Relaxed surfaces of MgSbPd (F-43m)

Miller indices refer to the conventional cell with roughly a = 6.3 Å. A slab's termination, or an adsorbate's site, needn't be the most stable one. Unless it was free, the lattice is the bulk crystal's, which may come from another functional.

A (110) slab (4 Mg, 4 Pd and 4 Sb atoms), relaxed in RPBE:
12
Lattice="4.5318 0 0 0 6.409 0 0 0 21.1177" pbc="T T F"
Sb 0 3.182 7.049
Pd 2.266 1.695 7.321
Mg 0 0.104 7.376
Pd 0 4.702 9.38
Sb 2.266 6.366 9.414
Mg 2.266 3.178 9.485
Mg 0 6.382 11.633
Pd 2.266 1.497 11.737
Sb 0 3.162 11.703
Mg 2.266 3.308 13.742
Pd 0 4.9 13.797
Sb 2.266 6.387 14.068

A (110) slab with H added as an adsorbate (1 H, 8 Mg, 8 Pd and 8 Sb atoms), relaxed in RPBE with the first 12 atoms held:
25
Lattice="4.5318 6.409 0 -4.5318 6.409 0 0 0 21.1177" pbc="T T F"
Sb 0 3.182 5.799
Sb 0 9.591 5.799
Mg 0 0.104 6.126
Mg 0 6.513 6.126
Pd -2.266 8.104 6.071
Pd 2.266 8.104 6.071
Pd 0 4.702 8.13
Pd 0 11.111 8.13
Sb -2.266 6.366 8.164
Sb 2.266 6.366 8.164
Mg -2.266 9.587 8.235
Mg 2.266 9.587 8.235
Mg 0.001 6.374 10.384
Sb -0.024 9.551 10.409
Sb -0.008 3.133 10.46
Pd -2.28 7.891 10.465
Pd 2.278 7.911 10.473
Mg 0.003 12.697 10.496
Pd -0.021 4.866 12.532
Mg -2.273 9.552 12.604
Mg 2.22 9.597 12.611
Sb 2.319 6.283 12.718
Sb -2.3 6.346 12.764
Pd -0.056 11.07 12.758
H 0.552 9.749 13.663

A (110) slab with H added as an adsorbate (1 H, 8 Mg, 8 Pd and 8 Sb atoms), relaxed in RPBE with the first 12 atoms held:
25
Lattice="4.5318 6.409 0 -4.5318 6.409 0 0 0 21.1177" pbc="T T F"
Sb 0 3.182 5.799
Sb 0 9.591 5.799
Mg 0 0.104 6.126
Mg 0 6.513 6.126
Pd -2.266 8.104 6.071
Pd 2.266 8.104 6.071
Pd 0 4.702 8.13
Pd 0 11.111 8.13
Sb -2.266 6.366 8.164
Sb 2.266 6.366 8.164
Mg -2.266 9.587 8.235
Mg 2.266 9.587 8.235
Sb 0 3.135 10.376
Mg 0 12.761 10.411
Mg 0 6.297 10.488
Pd -2.259 7.9 10.47
Pd 2.259 7.9 10.47
Sb 0 9.527 10.47
Mg -2.17 3.115 12.649
Mg 2.17 3.115 12.649
Pd 0 11.225 12.554
Pd 0 4.665 12.727
Sb -2.232 6.295 12.738
Sb 2.232 6.295 12.738
H 0 3.15 13.498

A (110) slab with CO added as an adsorbate (1 C, 8 Mg, 1 O, 8 Pd and 8 Sb atoms), relaxed in RPBE with the first 12 atoms held:
26
Lattice="4.5318 6.409 0 -4.5318 6.409 0 0 0 21.1177" pbc="T T F"
Sb 0 3.182 5.799
Sb 0 9.591 5.799
Mg 0 0.104 6.126
Mg 0 6.513 6.126
Pd -2.266 8.104 6.071
Pd 2.266 8.104 6.071
Pd 0 4.702 8.13
Pd 0 11.111 8.13
Sb -2.266 6.366 8.164
Sb 2.266 6.366 8.164
Mg -2.266 9.587 8.235
Mg 2.266 9.587 8.235
Sb 0 3.144 10.435
Sb 0 9.558 10.432
Mg 0 12.816 10.36
Pd -2.226 7.892 10.479
Pd 2.226 7.892 10.479
Mg 0 6.24 10.562
Mg -2.28 3.261 12.492
Mg 2.28 3.261 12.492
Pd 0 11.316 12.507
Sb -2.237 6.352 12.762
Sb 2.237 6.352 12.762
Pd 0 4.626 12.951
C 0 3.755 14.675
O 0 3.365 15.767

A (110) slab (8 Mg, 8 Pd and 8 Sb atoms), relaxed in RPBE with the first 12 atoms held:
24
Lattice="4.5318 6.409 0 -4.5318 6.409 0 0 0 21.1177" pbc="T T F"
Sb 0 3.182 5.799
Sb 0 9.591 5.799
Mg 0 0.104 6.126
Mg 0 6.513 6.126
Pd -2.266 8.104 6.071
Pd 2.266 8.104 6.071
Pd 0 4.702 8.13
Pd 0 11.111 8.13
Sb -2.266 6.366 8.164
Sb 2.266 6.366 8.164
Mg -2.266 9.587 8.235
Mg 2.266 9.587 8.235
Sb 0 3.164 10.448
Mg 0 6.382 10.381
Sb 0 9.573 10.449
Mg 0 12.791 10.381
Pd -2.266 7.906 10.486
Pd 2.266 7.905 10.486
Mg -2.266 3.31 12.482
Mg 2.266 3.31 12.482
Pd 0 4.9 12.545
Pd 0 11.308 12.546
Sb -2.266 6.381 12.812
Sb 2.266 6.381 12.812

A (111) slab (3 Mg, 3 Pd and 3 Sb atoms), relaxed in RPBE with the first 3 atoms held:
9
Lattice="4.5318 0 0 -2.2659 3.9247 0 0 0 23.5705" pbc="T T F"
Sb 2.266 1.308 10.86
Pd 0 0 11.785
Mg 0 2.616 12.71
Sb 0 2.616 7.353
Pd 2.266 1.308 8.1
Mg 0 0 9.007
Sb 0 0 14.626
Pd 0 2.616 15.414
Mg 2.266 1.308 16.022

A (111) slab (3 Mg, 3 Pd and 3 Sb atoms), relaxed in RPBE with the first 5 atoms held:
9
Lattice="4.5318 0 0 -2.2659 3.9247 0 0 0 23.5705" pbc="T T F"
Sb 0 2.616 6.103
Pd 2.266 1.308 6.85
Mg 0 0 7.757
Sb 2.266 1.308 9.61
Pd 0 0 10.535
Mg 0 2.616 11.327
Sb 0 0 13.333
Pd 0 2.616 14.068
Mg 2.266 1.308 14.691

A (111) slab with H added as an adsorbate (1 H, 9 Mg, 9 Pd and 9 Sb atoms), relaxed in RPBE with the first 15 atoms held:
28
Lattice="0 7.8493 0 -6.7977 3.9247 0 0 0 23.5705" pbc="T T F"
Sb -4.532 2.616 6.103
Sb 0 2.616 6.103
Sb -2.266 6.541 6.103
Pd -2.266 1.308 6.85
Pd -4.532 5.233 6.85
Pd 0 5.233 6.85
Mg 0 0 7.757
Mg -2.266 3.925 7.757
Mg -4.532 7.849 7.757
Sb -2.266 1.308 9.61
Sb -4.532 5.233 9.61
Sb 0 5.233 9.61
Pd 0 0 10.535
Pd -2.266 3.925 10.535
Pd -4.532 7.849 10.535
Mg -2.263 6.543 11.316
Mg -4.532 10.462 11.316
Mg -0.006 2.62 11.479
Sb -0.032 0.029 13.298
Sb -2.261 3.922 13.339
Sb -4.573 7.863 13.298
Pd -4.556 2.654 14.034
Pd -2.311 6.543 14.034
Pd -0.071 2.657 14.429
Mg -0.012 5.268 14.766
Mg -2.302 9.151 14.766
Mg -4.613 5.28 14.862
H -6.11 6.144 15.932

A (111) slab with H added as an adsorbate (1 H, 9 Mg, 9 Pd and 9 Sb atoms), relaxed in RPBE with the first 15 atoms held:
28
Lattice="0 7.8493 0 -6.7977 3.9247 0 0 0 23.5705" pbc="T T F"
Mg -2.266 1.308 6.299
Mg -4.532 5.233 6.299
Mg 0 5.233 6.299
Pd -4.532 2.616 6.907
Pd 0 2.616 6.907
Pd -2.266 6.541 6.907
Sb 0 0 7.694
Sb -2.266 3.925 7.694
Sb -4.532 7.849 7.694
Mg -4.532 2.616 9.61
Mg 0 2.616 9.61
Mg -2.266 6.541 9.61
Pd 0 0 10.535
Pd -2.266 3.925 10.535
Pd -4.532 7.849 10.535
Sb -2.264 1.309 11.42
Sb -4.534 5.234 11.42
Sb 0 5.231 11.42
Mg 0 0.014 13.312
Mg -2.254 3.918 13.312
Mg -4.544 7.842 13.312
Pd -4.493 5.211 14.217
Pd 0 5.277 14.217
Pd -2.304 9.135 14.217
Sb -4.532 2.616 14.978
Sb 0 2.616 14.985
Sb -2.266 6.541 14.978
H 0 2.616 16.711

A (111) slab with CO added as an adsorbate (1 C, 9 Mg, 1 O, 9 Pd and 9 Sb atoms), relaxed in RPBE with the first 15 atoms held:
29
Lattice="0 7.8493 0 -6.7977 3.9247 0 0 0 23.5705" pbc="T T F"
Sb -4.532 2.616 6.103
Sb 0 2.616 6.103
Sb -2.266 6.541 6.103
Pd -2.266 1.308 6.85
Pd -4.532 5.233 6.85
Pd 0 5.233 6.85
Mg 0 0 7.757
Mg -2.266 3.925 7.757
Mg -4.532 7.849 7.757
Sb -2.266 1.308 9.61
Sb -4.532 5.233 9.61
Sb 0 5.233 9.61
Pd 0 0 10.535
Pd -2.266 3.925 10.535
Pd -4.532 7.849 10.535
Mg -4.532 2.616 11.292
Mg -2.266 6.541 11.292
Mg 0 2.616 11.443
Sb -0.001 0.071 13.312
Sb -2.204 3.887 13.312
Sb -4.594 7.812 13.312
Pd -2.266 6.54 14.007
Pd -4.532 10.464 14.007
Pd -0.001 2.615 14.685
Mg -4.469 5.195 14.707
Mg 0 5.305 14.706
Mg -2.33 9.12 14.708
C -0.001 2.615 16.604
O 0 2.615 17.771

A (111) slab with CO added as an adsorbate (1 C, 9 Mg, 1 O, 9 Pd and 9 Sb atoms), relaxed in RPBE with the first 15 atoms held:
29
Lattice="0 7.8493 0 -6.7977 3.9247 0 0 0 23.5705" pbc="T T F"
Sb -4.532 2.616 6.103
Sb 0 2.616 6.103
Sb -2.266 6.541 6.103
Pd -2.266 1.308 6.85
Pd -4.532 5.233 6.85
Pd 0 5.233 6.85
Mg 0 0 7.757
Mg -2.266 3.925 7.757
Mg -4.532 7.849 7.757
Sb -2.266 1.308 9.61
Sb -4.532 5.233 9.61
Sb 0 5.233 9.61
Pd 0 0 10.535
Pd -2.266 3.925 10.535
Pd -4.532 7.849 10.535
Mg -4.528 2.618 11.315
Mg 0 2.612 11.313
Mg -2.269 6.542 11.315
Sb -2.252 3.93 13.335
Sb 0 7.828 13.336
Sb -4.546 7.854 13.335
Pd -4.523 2.618 14.049
Pd 0 2.603 14.046
Pd -2.275 6.542 14.049
Mg -4.532 5.229 14.695
Mg -2.266 9.154 14.695
Mg 0 5.227 14.811
C 0 5.297 17.086
O 0 5.354 18.234

A (111) slab (9 Mg, 9 Pd and 9 Sb atoms), relaxed in RPBE with the first 15 atoms held:
27
Lattice="0 7.8493 0 -6.7977 3.9247 0 0 0 23.5705" pbc="T T F"
Sb -4.532 2.616 6.103
Sb 0 2.616 6.103
Sb -2.266 6.541 6.103
Pd -2.266 1.308 6.85
Pd -4.532 5.233 6.85
Pd 0 5.233 6.85
Mg 0 0 7.757
Mg -2.266 3.925 7.757
Mg -4.532 7.849 7.757
Sb -2.266 1.308 9.61
Sb -4.532 5.233 9.61
Sb 0 5.233 9.61
Pd 0 0 10.535
Pd -2.266 3.925 10.535
Pd -4.532 7.849 10.535
Mg -4.532 2.616 11.317
Mg 0 2.616 11.321
Mg -2.266 6.541 11.317
Sb -2.266 3.923 13.331
Sb -4.532 7.848 13.331
Sb -0.001 7.848 13.331
Pd -0.001 2.615 14.068
Pd -2.266 6.54 14.067
Pd -4.532 10.464 14.067
Mg -4.532 5.231 14.697
Mg 0 5.232 14.696
Mg -2.267 9.156 14.698
